Relaxed surfaces of MgSnP2 (I-42d)

Miller indices refer to the conventional cell with roughly a = 5.9 Å, c = 11.5 Å. A slab's termination, or an adsorbate's site, needn't be the most stable one. Unless it was free, the lattice is the bulk crystal's, which may come from another functional.

A (110) slab (6 Mg, 12 P and 6 Sn atoms), relaxed in r2SCAN:
24
Lattice="7.0922 0 0 -2.1904 6.7455 0 0 0 24.7827" pbc="T T F"
P -1.102 5.937 6.855
P 3.59 2.609 7.088
Mg 3.318 0.102 7.555
Sn 5.79 3.678 7.597
Mg -2.102 6.649 9.111
P 0.132 2.444 9.218
Sn 2.502 3.318 9.241
P 2.588 5.836 9.332
P 3.661 2.466 11.331
P -0.961 5.869 11.295
Mg -1.028 3.309 11.358
Sn 1.424 6.689 11.406
Mg 2.518 3.309 13.425
Sn -2.122 6.689 13.377
P 0.115 2.466 13.451
P 2.585 5.869 13.488
Sn -1.045 3.318 15.542
P -0.958 5.836 15.451
P 3.678 2.444 15.565
Mg 1.444 6.649 15.671
Mg 6.864 0.102 17.228
Sn 2.244 3.678 17.186
P 0.044 2.609 17.694
P 2.444 5.937 17.927

A (001) slab (12 Mg, 24 P and 12 Sn atoms), relaxed in r2SCAN:
48
Lattice="5.8962 0 0 0 11.7923 0 0 0 31.532" pbc="T T F"
P 3.8 2.232 7.098
P 2.145 3.679 7.102
Sn 0.019 2.957 8.495
Mg 2.71 5.506 8.728
Sn 5.208 8.143 8.711
Mg 3.233 0.443 8.762
P 1.451 7.386 9.921
P 4.511 10.303 9.852
P 1.359 1.437 10.064
P 4.576 4.496 10.055
Mg 2.979 2.948 11.392
Mg 2.938 8.888 11.37
Sn 0.086 5.934 11.515
Sn 0.017 11.693 11.475
P 4.427 1.409 12.857
P 1.544 4.441 12.904
P 4.448 7.414 12.871
P 1.509 10.282 12.923
Mg 0.021 2.92 14.281
Sn 3.011 5.912 14.318
Sn 2.966 11.784 14.342
Mg 0.023 8.84 14.372
P 4.445 4.403 15.736
P 1.501 1.474 15.766
P 1.554 7.37 15.766
P 4.445 10.337 15.795
Sn 2.966 2.956 17.19
Mg 0.023 5.9 17.16
Sn 3.011 8.828 17.214
Mg 0.021 0.028 17.251
P 1.509 4.459 18.609
P 1.544 10.3 18.628
P 4.427 1.539 18.675
P 4.448 7.327 18.661
Sn 0.086 8.806 20.017
Mg 2.979 0.001 20.14
Sn 0.017 3.047 20.057
Mg 2.938 5.853 20.162
P 1.359 1.511 21.468
P 4.576 10.245 21.477
P 1.451 7.355 21.611
P 4.511 4.438 21.679
Mg 3.233 2.505 22.77
Sn 5.208 6.598 22.821
Mg 2.71 9.235 22.804
Sn 0.019 11.784 23.037
P 3.8 0.717 24.434
P 2.145 11.061 24.43

A (102) slab (10 Mg, 20 P and 10 Sn atoms), relaxed in r2SCAN:
40
Lattice="5.8962 0 0 0 16.4538 0 0 0 22.5829" pbc="T T F"
P 4.374 2.126 6.888
P 4.283 14.36 6.89
P 4.479 6.117 7.022
P 4.361 10.139 7.081
Mg 5.612 12.354 7.448
Mg 5.58 16.412 7.426
Sn 5.611 3.986 7.695
Sn 5.642 8.146 7.758
Sn 3.121 14.347 9.047
Mg 3.11 1.983 9.133
P 1.596 16.381 9.112
Mg 3.061 6.065 9.232
Sn 3.017 10.267 9.221
P 1.58 12.307 9.154
P 1.578 4.034 9.335
P 1.62 8.155 9.337
Mg 0.064 12.273 11.188
P 4.486 14.344 11.23
Sn 0.128 16.356 11.164
P 4.532 1.944 11.291
P 4.477 10.171 11.291
Sn 0.128 3.987 11.419
P 4.486 5.999 11.353
Mg 0.064 8.07 11.395
P 1.62 12.187 13.246
P 1.578 16.308 13.248
P 1.58 8.036 13.428
Sn 3.017 10.076 13.362
Mg 3.061 14.278 13.35
Mg 3.11 1.906 13.45
P 1.596 3.962 13.47
Sn 3.121 5.995 13.536
Sn 5.642 12.196 14.825
Sn 5.611 16.357 14.888
Mg 5.612 7.989 15.135
Mg 5.58 3.931 15.157
P 4.361 10.203 15.501
P 4.479 14.226 15.561
P 4.374 1.763 15.695
P 4.283 5.983 15.693

A (100) slab (8 Mg, 16 P and 8 Sn atoms), relaxed in r2SCAN:
32
Lattice="5.8962 0 0 0 11.4746 0 0 0 26.1123" pbc="T T F"
P 0.638 0.945 7.219
P 4.926 10.919 7.169
Sn 5.435 2.944 8.573
Sn 2.87 0.183 8.662
Mg 5.593 9.115 8.801
Mg 3.438 5.036 9.043
P 1.355 4.127 10.032
P 4.484 7.139 10.009
P 1.609 9.969 10.099
P 4.275 1.497 10.29
Sn 0.082 5.69 11.529
Mg 5.875 11.442 11.501
Sn 3.002 8.53 11.578
Mg 2.807 2.871 11.714
P 1.557 7.076 12.996
P 1.391 1.339 13.117
P 4.439 4.307 13.052
P 4.405 10.045 13.06
Mg 0.141 8.608 14.398
Sn 5.843 2.793 14.535
Mg 2.969 5.704 14.611
Sn 2.866 11.427 14.583
P 4.569 7.235 15.822
P 1.339 4.232 16.014
P 4.36 1.401 16.103
P 1.593 9.864 16.081
Mg 5.406 10.774 17.069
Mg 3.251 3.378 17.312
Sn 0.078 5.92 17.451
Sn 3.409 8.681 17.539
P 3.918 5.182 18.943
P 2.31 6.682 18.893

A (103) slab (16 Mg, 32 P and 16 Sn atoms), relaxed in r2SCAN with the first 22 atoms held:
64
Lattice="5.8962 0 0 0 21.0844 0 0 0 27.1554" pbc="T T F"
Mg 2.948 7.806 11.572
Mg 0 18.348 11.572
P 1.446 9.823 11.973
P 4.394 20.365 11.973
Mg 0 1.298 12.374
Mg 2.948 11.84 12.374
P 4.422 3.339 12.76
P 1.474 13.881 12.76
Sn 0 5.333 13.177
Sn 2.948 15.875 13.177
P 4.45 7.35 13.578
P 1.502 17.892 13.578
Sn 0 9.367 13.979
Sn 2.948 19.909 13.979
P 1.474 0.819 14.395
P 4.422 11.361 14.395
Mg 2.948 2.859 14.781
Mg 0 13.402 14.781
P 1.446 4.877 15.182
P 4.394 15.419 15.182
Mg 2.948 6.894 15.583
Mg 0 17.436 15.583
Sn 0.496 19.951 7.339
P 2.412 5.742 7.554
P 4.244 0.143 7.83
P 1.493 10.318 7.824
Sn 2.788 8.184 8.185
P 1.25 14.639 8.499
Mg 5.302 2.27 8.572
P 3.997 4.601 8.64
Mg 2.607 12.538 8.644
Mg 0.191 6.01 9.08
Mg 2.58 16.525 9.412
P 1.417 18.826 9.496
P 4.715 8.087 9.682
Sn 0.048 10.254 9.922
Sn 2.937 20.801 9.941
P 1.389 1.814 10.251
P 4.464 12.239 10.322
Sn 0.074 14.287 10.642
Sn 2.879 3.806 10.814
P 4.435 16.285 11.143
P 1.446 5.788 11.223
P 4.394 19.454 15.932
P 1.487 8.957 16.013
Sn 5.827 0.352 16.342
Sn 3.022 10.955 16.514
P 1.515 13.003 16.834
P 4.338 2.344 16.904
Sn 5.885 4.441 17.215
Sn 2.996 14.988 17.233
P 1.767 17.155 17.473
P 4.365 6.416 17.66
Mg 5.528 8.718 17.743
Mg 3.139 19.233 18.075
Mg 5.556 12.704 18.512
P 1.049 20.641 18.515
Mg 2.354 1.888 18.584
P 4.198 10.603 18.656
Sn 5.736 17.058 18.97
P 1.296 4.015 19.325
P 4.441 14.924 19.332
P 5.36 19.5 19.601
Sn 3.445 5.291 19.816

A (110) slab (10 Mg, 20 P and 10 Sn atoms), relaxed in r2SCAN with the first 16 atoms held:
40
Lattice="7.0922 0 0 -2.1904 6.7455 0 0 0 33.1211" pbc="T T F"
Sn 0 0 13.434
Mg 2.451 3.373 13.434
P 2.528 5.918 13.414
P 0.053 2.514 13.453
Mg 3.546 0 15.518
P 3.623 2.546 15.538
Sn -1.095 3.373 15.518
P -1.042 5.886 15.498
Mg 0 0 17.603
P 0.077 2.546 17.583
Sn 2.451 3.373 17.603
P 2.504 5.886 17.623
Sn 3.546 0 19.687
P 3.6 2.514 19.668
Mg -1.095 3.373 19.687
P -1.018 5.918 19.707
P -1.184 5.997 6.867
P 3.512 2.675 7.075
Mg 3.243 0.169 7.527
Sn 5.715 3.734 7.597
Mg -2.167 6.706 9.135
P 0.06 2.506 9.223
Sn 2.428 3.385 9.23
P 2.513 5.904 9.298
P 3.585 2.538 11.324
P -1.035 5.934 11.331
Sn 3.539 0.018 11.362
Mg 5.992 3.373 11.362
Sn 7.085 0.018 21.759
P 0.039 2.538 21.797
Mg 2.446 3.373 21.759
P 2.511 5.934 21.79
P -1.033 5.904 23.823
P 3.606 2.506 23.898
Sn 5.974 3.385 23.891
Mg 1.379 6.706 23.986
Sn 2.168 3.734 25.524
Mg 6.789 0.169 25.594
P -0.034 2.675 26.046
P 2.363 5.997 26.255
